Relaxed structures from a DFT study of an adlayer of NH on Ru(0001)

They can include metastable forms and reference structures, such as a clean host or a free molecule. Learned potentials proposed many of the starting structures, and made any amorphous part.

A slab (H14N14Ru64), relaxed in rev-vdW-DF2 with the first 32 atoms held:
92
Lattice="10.8425 0 0 -5.4212 9.3898 0 0 0 22.5" pbc="T T F"
Ru 0 1.565 6
Ru 2.711 1.565 6
Ru 5.421 1.565 6
Ru 8.132 1.565 6
Ru -1.355 3.912 6
Ru 1.355 3.912 6
Ru 4.066 3.912 6
Ru 6.777 3.912 6
Ru -2.711 6.26 6
Ru 0 6.26 6
Ru 2.711 6.26 6
Ru 5.421 6.26 6
Ru -4.066 8.607 6
Ru -1.355 8.607 6
Ru 1.355 8.607 6
Ru 4.066 8.607 6
Ru 1.355 0.783 8.138
Ru 4.066 0.783 8.138
Ru 6.777 0.783 8.138
Ru 9.487 0.783 8.138
Ru 0 3.13 8.138
Ru 2.711 3.13 8.138
Ru 5.421 3.13 8.138
Ru 8.132 3.13 8.138
Ru -1.355 5.477 8.138
Ru 1.355 5.477 8.138
Ru 4.066 5.477 8.138
Ru 6.777 5.477 8.138
Ru -2.711 7.825 8.138
Ru 0 7.825 8.138
Ru 2.711 7.825 8.138
Ru 5.421 7.825 8.138
Ru 8.131 1.572 10.247
Ru 4.057 3.907 10.231
Ru 6.777 3.909 10.228
Ru -2.709 6.268 10.245
Ru 2.701 6.269 10.245
Ru -1.358 8.604 10.246
Ru 1.346 8.604 10.244
Ru -0.005 1.571 10.269
Ru 2.703 1.573 10.252
Ru 5.413 1.569 10.291
Ru -1.356 3.915 10.269
Ru 1.345 3.912 10.27
Ru -0.007 6.261 10.259
Ru 5.414 6.269 10.299
Ru -4.065 8.609 10.253
Ru 4.056 8.609 10.254
Ru 4.105 0.809 12.446
Ru 6.739 0.807 12.442
Ru 5.421 3.116 12.413
Ru 4.111 5.488 12.446
Ru 6.736 5.489 12.443
Ru 0 3.122 12.544
Ru 2.748 3.118 12.516
Ru 8.093 3.117 12.513
Ru -1.374 5.486 12.544
Ru 1.374 5.486 12.542
Ru -2.728 7.809 12.518
Ru 0 7.85 12.501
Ru 2.727 7.813 12.515
Ru 5.424 7.775 12.452
Ru 1.373 0.778 12.565
Ru 9.476 0.776 12.562
N 0.001 1.558 13.742
N 2.805 1.561 13.719
N 8.04 1.559 13.713
N -1.386 3.901 13.71
N 1.385 3.904 13.71
N 4.144 3.923 13.675
N 6.7 3.923 13.672
N -2.801 6.246 13.712
N 2.801 6.248 13.706
N 0.001 6.286 13.712
N -4.106 8.541 13.708
N 4.108 8.541 13.704
N -1.343 8.664 13.682
N 1.343 8.665 13.681
H 2.823 1.586 14.748
H 8.023 1.585 14.743
H -1.402 3.894 14.74
H 1.401 3.9 14.74
H 4.15 3.899 14.703
H 6.698 3.903 14.701
H -2.788 6.264 14.742
H 0.003 6.324 14.743
H 2.789 6.269 14.736
H -4.077 8.518 14.736
H 4.083 8.518 14.733
H -1.323 8.65 14.711
H 1.325 8.653 14.711
H -0.001 1.579 14.773

A slab (H14N14Ru64), relaxed in rev-vdW-DF2 with the first 32 atoms held:
92
Lattice="10.8425 0 0 -5.4212 9.3898 0 0 0 22.5" pbc="T T F"
Ru 0 1.565 6
Ru 2.711 1.565 6
Ru 5.421 1.565 6
Ru 8.132 1.565 6
Ru -1.355 3.912 6
Ru 1.355 3.912 6
Ru 4.066 3.912 6
Ru 6.777 3.912 6
Ru -2.711 6.26 6
Ru 0 6.26 6
Ru 2.711 6.26 6
Ru 5.421 6.26 6
Ru -4.066 8.607 6
Ru -1.355 8.607 6
Ru 1.355 8.607 6
Ru 4.066 8.607 6
Ru 1.355 0.783 8.138
Ru 4.066 0.783 8.138
Ru 6.777 0.783 8.138
Ru 9.487 0.783 8.138
Ru 0 3.13 8.138
Ru 2.711 3.13 8.138
Ru 5.421 3.13 8.138
Ru 8.132 3.13 8.138
Ru -1.355 5.477 8.138
Ru 1.355 5.477 8.138
Ru 4.066 5.477 8.138
Ru 6.777 5.477 8.138
Ru -2.711 7.825 8.138
Ru 0 7.825 8.138
Ru 2.711 7.825 8.138
Ru 5.421 7.825 8.138
Ru 2.703 1.572 10.249
Ru 8.132 1.571 10.244
Ru 4.05 3.913 10.24
Ru -0.005 6.255 10.249
Ru 2.7 6.257 10.237
Ru -1.351 8.612 10.24
Ru 4.076 8.613 10.25
Ru -0.01 1.571 10.263
Ru 5.399 1.573 10.257
Ru -1.362 3.913 10.265
Ru 1.346 3.913 10.263
Ru 6.783 3.928 10.251
Ru -2.716 6.261 10.271
Ru 5.428 6.268 10.276
Ru -4.072 8.609 10.271
Ru 1.345 8.597 10.254
Ru 6.754 0.769 12.316
Ru 4.15 0.794 12.437
Ru 5.412 3.084 12.432
Ru 2.667 7.837 12.43
Ru 0.056 7.895 12.44
Ru 1.361 0.787 12.544
Ru 9.428 0.775 12.533
Ru -0.015 3.122 12.53
Ru 2.734 3.115 12.499
Ru 8.096 3.077 12.535
Ru -1.349 5.478 12.548
Ru 1.354 5.507 12.5
Ru 4.058 5.471 12.545
Ru 6.791 5.467 12.558
Ru 5.423 7.837 12.555
Ru -2.659 7.851 12.578
N 2.811 1.545 13.679
N 7.961 1.461 13.723
N -0.03 1.551 13.721
N 4.106 3.848 13.694
N 6.718 3.835 13.7
N -1.383 3.89 13.724
N 1.37 3.922 13.686
N -2.692 6.267 13.747
N 2.677 6.325 13.695
N 5.419 6.256 13.726
N 0.033 6.358 13.681
N -4.049 8.619 13.743
N 3.973 8.591 13.696
N -1.191 8.703 13.72
H 8.038 1.503 14.75
H 2.825 1.57 14.709
H 4.08 3.821 14.724
H 6.72 3.804 14.729
H 1.382 3.929 14.717
H 2.641 6.319 14.725
H 0.064 6.357 14.71
H 3.947 8.605 14.725
H -1.167 8.716 14.748
H -0.034 1.575 14.752
H -1.36 3.871 14.755
H -2.666 6.243 14.777
H 5.413 6.253 14.756
H -4.058 8.651 14.773

A slab (H16N16Ru64), relaxed in rev-vdW-DF2 with the first 32 atoms held:
96
Lattice="10.8425 0 0 -5.4212 9.3898 0 0 0 22.5" pbc="T T F"
Ru 0 1.565 6
Ru 2.711 1.565 6
Ru 5.421 1.565 6
Ru 8.132 1.565 6
Ru -1.355 3.912 6
Ru 1.355 3.912 6
Ru 4.066 3.912 6
Ru 6.777 3.912 6
Ru -2.711 6.26 6
Ru 0 6.26 6
Ru 2.711 6.26 6
Ru 5.421 6.26 6
Ru -4.066 8.607 6
Ru -1.355 8.607 6
Ru 1.355 8.607 6
Ru 4.066 8.607 6
Ru 1.355 0.783 8.138
Ru 4.066 0.783 8.138
Ru 6.777 0.783 8.138
Ru 9.487 0.783 8.138
Ru 0 3.13 8.138
Ru 2.711 3.13 8.138
Ru 5.421 3.13 8.138
Ru 8.132 3.13 8.138
Ru -1.355 5.477 8.138
Ru 1.355 5.477 8.138
Ru 4.066 5.477 8.138
Ru 6.777 5.477 8.138
Ru -2.711 7.825 8.138
Ru 0 7.825 8.138
Ru 2.711 7.825 8.138
Ru 5.421 7.825 8.138
Ru -0.004 1.568 10.25
Ru 2.706 1.568 10.25
Ru 5.417 1.568 10.25
Ru 8.127 1.568 10.25
Ru -1.359 3.915 10.25
Ru 1.351 3.915 10.25
Ru 4.062 3.915 10.25
Ru 6.772 3.915 10.25
Ru -2.715 6.263 10.25
Ru -0.005 6.263 10.25
Ru 2.706 6.263 10.25
Ru 5.417 6.263 10.25
Ru -4.07 8.61 10.25
Ru -1.36 8.61 10.25
Ru 1.351 8.61 10.25
Ru 4.061 8.61 10.25
Ru 1.356 0.782 12.527
Ru 4.067 0.783 12.527
Ru 6.777 0.782 12.527
Ru 9.488 0.783 12.527
Ru 0.001 3.13 12.527
Ru 2.711 3.13 12.527
Ru 5.422 3.13 12.527
Ru 8.133 3.13 12.527
Ru -1.355 5.478 12.527
Ru 1.356 5.478 12.527
Ru 4.066 5.477 12.527
Ru 6.777 5.477 12.527
Ru -2.71 7.825 12.527
Ru 0.001 7.825 12.527
Ru 2.712 7.825 12.527
Ru 5.422 7.825 12.527
N 0.001 1.565 13.715
N 2.712 1.565 13.715
N 5.423 1.565 13.715
N 8.133 1.565 13.715
N -1.354 3.912 13.715
N 1.356 3.912 13.715
N 4.067 3.912 13.715
N 6.778 3.912 13.715
N -2.71 6.26 13.715
N 0.001 6.26 13.715
N 2.712 6.26 13.715
N 5.422 6.259 13.714
N -4.065 8.607 13.715
N -1.354 8.607 13.714
N 1.357 8.607 13.715
N 4.067 8.607 13.715
H 0 1.565 14.745
H 2.712 1.565 14.745
H 5.423 1.565 14.745
H 8.133 1.565 14.745
H -1.355 3.912 14.745
H 1.356 3.912 14.745
H 4.066 3.913 14.745
H 6.778 3.912 14.745
H -2.71 6.259 14.745
H 0.001 6.261 14.745
H 2.712 6.259 14.745
H 5.421 6.259 14.745
H -4.066 8.608 14.746
H -1.354 8.607 14.745
H 1.356 8.607 14.745
H 4.067 8.607 14.745

A slab (H16N16Ru64), relaxed in rev-vdW-DF2 with the first 32 atoms held:
96
Lattice="10.8425 0 0 -5.4212 9.3898 0 0 0 22.5" pbc="T T F"
Ru 0 1.565 6
Ru 2.711 1.565 6
Ru 5.421 1.565 6
Ru 8.132 1.565 6
Ru -1.355 3.912 6
Ru 1.355 3.912 6
Ru 4.066 3.912 6
Ru 6.777 3.912 6
Ru -2.711 6.26 6
Ru 0 6.26 6
Ru 2.711 6.26 6
Ru 5.421 6.26 6
Ru -4.066 8.607 6
Ru -1.355 8.607 6
Ru 1.355 8.607 6
Ru 4.066 8.607 6
Ru 1.355 0.783 8.138
Ru 4.066 0.783 8.138
Ru 6.777 0.783 8.138
Ru 9.487 0.783 8.138
Ru 0 3.13 8.138
Ru 2.711 3.13 8.138
Ru 5.421 3.13 8.138
Ru 8.132 3.13 8.138
Ru -1.355 5.477 8.138
Ru 1.355 5.477 8.138
Ru 4.066 5.477 8.138
Ru 6.777 5.477 8.138
Ru -2.711 7.825 8.138
Ru 0 7.825 8.138
Ru 2.711 7.825 8.138
Ru 5.421 7.825 8.138
Ru -0.005 1.568 10.25
Ru 2.706 1.568 10.25
Ru 5.417 1.568 10.25
Ru 8.128 1.568 10.25
Ru -1.359 3.915 10.25
Ru 1.351 3.915 10.25
Ru 4.062 3.914 10.25
Ru 6.772 3.915 10.25
Ru -2.715 6.263 10.25
Ru -0.004 6.262 10.25
Ru 2.706 6.263 10.25
Ru 5.417 6.262 10.25
Ru -4.07 8.61 10.25
Ru -1.36 8.61 10.25
Ru 1.351 8.61 10.25
Ru 4.061 8.61 10.25
Ru 1.356 0.782 12.526
Ru 4.066 0.782 12.527
Ru 6.777 0.782 12.527
Ru 9.488 0.782 12.526
Ru 0.001 3.13 12.527
Ru 2.711 3.13 12.526
Ru 5.422 3.13 12.527
Ru 8.133 3.13 12.526
Ru -1.355 5.477 12.526
Ru 1.356 5.477 12.527
Ru 4.066 5.477 12.526
Ru 6.777 5.477 12.526
Ru -2.71 7.825 12.527
Ru 0.001 7.825 12.527
Ru 2.711 7.825 12.527
Ru 5.422 7.825 12.527
N 0.001 1.564 13.714
N 2.711 1.564 13.715
N 5.422 1.564 13.715
N 8.133 1.564 13.715
N -1.354 3.912 13.715
N 1.356 3.912 13.715
N 4.067 3.912 13.715
N 6.778 3.912 13.714
N -2.71 6.259 13.715
N 0.001 6.259 13.714
N 2.712 6.259 13.715
N 5.422 6.259 13.714
N -4.065 8.607 13.715
N -1.354 8.607 13.715
N 1.356 8.607 13.715
N 4.067 8.607 13.715
H 0.001 1.564 14.745
H 2.711 1.565 14.745
H 5.422 1.566 14.746
H 8.133 1.565 14.745
H -1.355 3.912 14.745
H 1.356 3.912 14.745
H 4.066 3.912 14.745
H 6.778 3.912 14.745
H -2.71 6.259 14.745
H 0.001 6.26 14.745
H 2.712 6.259 14.745
H 5.422 6.26 14.745
H -4.065 8.607 14.745
H -1.354 8.607 14.746
H 1.356 8.607 14.745
H 4.067 8.607 14.745

A slab (H16N16Ru64), relaxed in rev-vdW-DF2 with the first 32 atoms held:
96
Lattice="10.8425 0 0 -5.4212 9.3898 0 0 0 22.5" pbc="T T F"
Ru 0 1.565 6
Ru 2.711 1.565 6
Ru 5.421 1.565 6
Ru 8.132 1.565 6
Ru -1.355 3.912 6
Ru 1.355 3.912 6
Ru 4.066 3.912 6
Ru 6.777 3.912 6
Ru -2.711 6.26 6
Ru 0 6.26 6
Ru 2.711 6.26 6
Ru 5.421 6.26 6
Ru -4.066 8.607 6
Ru -1.355 8.607 6
Ru 1.355 8.607 6
Ru 4.066 8.607 6
Ru 1.355 0.783 8.138
Ru 4.066 0.783 8.138
Ru 6.777 0.783 8.138
Ru 9.487 0.783 8.138
Ru 0 3.13 8.138
Ru 2.711 3.13 8.138
Ru 5.421 3.13 8.138
Ru 8.132 3.13 8.138
Ru -1.355 5.477 8.138
Ru 1.355 5.477 8.138
Ru 4.066 5.477 8.138
Ru 6.777 5.477 8.138
Ru -2.711 7.825 8.138
Ru 0 7.825 8.138
Ru 2.711 7.825 8.138
Ru 5.421 7.825 8.138
Ru -0.003 1.567 10.229
Ru 2.707 1.567 10.228
Ru 5.418 1.567 10.228
Ru 8.129 1.567 10.228
Ru -1.359 3.914 10.229
Ru 1.352 3.914 10.228
Ru 4.063 3.914 10.228
Ru 6.773 3.914 10.228
Ru -2.714 6.262 10.229
Ru -0.003 6.262 10.229
Ru 2.707 6.262 10.228
Ru 5.418 6.262 10.229
Ru -4.069 8.609 10.228
Ru -1.359 8.609 10.228
Ru 1.352 8.609 10.229
Ru 4.063 8.609 10.228
Ru 1.351 0.786 12.578
Ru 4.061 0.785 12.578
Ru 6.771 0.785 12.578
Ru 9.482 0.785 12.577
Ru -0.005 3.132 12.578
Ru 2.706 3.132 12.578
Ru 5.416 3.133 12.578
Ru 8.128 3.133 12.578
Ru -1.36 5.48 12.578
Ru 1.351 5.48 12.578
Ru 4.061 5.48 12.578
Ru 6.771 5.48 12.578
Ru -2.715 7.827 12.578
Ru -0.005 7.827 12.578
Ru 2.706 7.828 12.577
Ru 5.417 7.827 12.577
N 2.707 0.002 13.77
N 5.418 0.002 13.771
N 8.129 0.002 13.77
N 10.839 0.002 13.771
N 1.352 2.349 13.771
N 4.063 2.349 13.771
N 6.773 2.349 13.77
N 9.484 2.349 13.771
N -0.003 4.697 13.77
N 2.707 4.697 13.771
N 5.418 4.697 13.771
N 8.128 4.697 13.771
N -1.359 7.044 13.771
N 1.352 7.044 13.771
N 4.063 7.044 13.771
N 6.773 7.044 13.771
H 2.709 0.001 14.802
H 5.419 0.001 14.802
H 8.13 0.001 14.802
H 10.841 0.001 14.802
H 1.353 2.347 14.802
H 4.064 2.349 14.802
H 6.775 2.349 14.802
H 9.485 2.348 14.802
H -2.712 4.696 14.802
H -0.002 4.697 14.802
H 2.709 4.696 14.802
H 5.42 4.695 14.802
H -1.357 7.043 14.802
H 1.354 7.044 14.802
H 4.064 7.045 14.802
H 6.774 7.044 14.802

A slab (H17N17Ru64), relaxed in rev-vdW-DF2 with the first 32 atoms held:
98
Lattice="10.8425 0 0 -5.4212 9.3898 0 0 0 22.5" pbc="T T F"
Ru 0 1.565 6
Ru 2.711 1.565 6
Ru 5.421 1.565 6
Ru 8.132 1.565 6
Ru -1.355 3.912 6
Ru 1.355 3.912 6
Ru 4.066 3.912 6
Ru 6.777 3.912 6
Ru -2.711 6.26 6
Ru 0 6.26 6
Ru 2.711 6.26 6
Ru 5.421 6.26 6
Ru -4.066 8.607 6
Ru -1.355 8.607 6
Ru 1.355 8.607 6
Ru 4.066 8.607 6
Ru 1.355 0.783 8.138
Ru 4.066 0.783 8.138
Ru 6.777 0.783 8.138
Ru 9.487 0.783 8.138
Ru 0 3.13 8.138
Ru 2.711 3.13 8.138
Ru 5.421 3.13 8.138
Ru 8.132 3.13 8.138
Ru -1.355 5.477 8.138
Ru 1.355 5.477 8.138
Ru 4.066 5.477 8.138
Ru 6.777 5.477 8.138
Ru -2.711 7.825 8.138
Ru 0 7.825 8.138
Ru 2.711 7.825 8.138
Ru 5.421 7.825 8.138
Ru -0.007 1.566 10.236
Ru 2.707 1.575 10.235
Ru 5.42 1.59 10.218
Ru 8.134 1.579 10.236
Ru -1.365 3.924 10.245
Ru 1.36 3.898 10.238
Ru 6.773 3.918 10.235
Ru -0.031 6.232 10.202
Ru 2.726 6.253 10.244
Ru 5.409 6.255 10.235
Ru -4.064 8.607 10.224
Ru -1.448 8.621 10.191
Ru 1.444 8.641 10.165
Ru 4.048 8.611 10.222
Ru 4.057 3.918 10.265
Ru -2.706 6.259 10.271
Ru 0.039 8.125 12.115
Ru 1.129 5.37 12.387
Ru 4.043 0.749 12.545
Ru 5.469 7.866 12.497
Ru 1.394 0.775 12.58
Ru 6.835 0.798 12.582
Ru 9.5 0.803 12.605
Ru 0.022 3.069 12.619
Ru 5.412 3.134 12.583
Ru 8.143 3.15 12.605
Ru 6.787 5.464 12.581
Ru 2.797 7.882 12.551
Ru 2.713 3.144 12.754
Ru -2.638 7.79 12.754
Ru 3.838 5.467 12.986
Ru -1.412 5.551 13.063
N 0.09 6.738 13.318
N 2.221 6.343 13.613
N 6.702 7.049 13.729
N 0.021 9.303 13.678
N -5.385 9.386 13.743
N 2.726 0.029 13.812
N 4.126 2.249 13.765
N 1.342 2.276 13.828
N 6.77 2.338 13.77
N 9.48 2.35 13.808
N 5.424 4.705 13.781
N 4.217 7.216 13.818
N 2.702 9.381 13.814
N 0.098 4.537 13.909
N 7.997 4.608 13.903
H 0.176 6.932 14.324
N 2.958 4.327 14.436
N -1.803 6.976 14.484
H 2.109 6.199 14.63
H -0.056 9.013 14.664
H 8.076 0.015 14.843
H 2.788 0.083 14.839
H 4.187 2.138 14.789
H 6.76 2.311 14.801
H -1.35 2.379 14.838
H 0.57 4.502 14.827
H 5.565 4.668 14.802
H 6.557 7.063 14.75
H 4.17 7.466 14.817
H -5.356 9.329 14.773
H 1.291 2.283 14.857
H 7.854 4.502 14.916
H 3.711 3.912 15.011
H -2.551 6.611 15.096
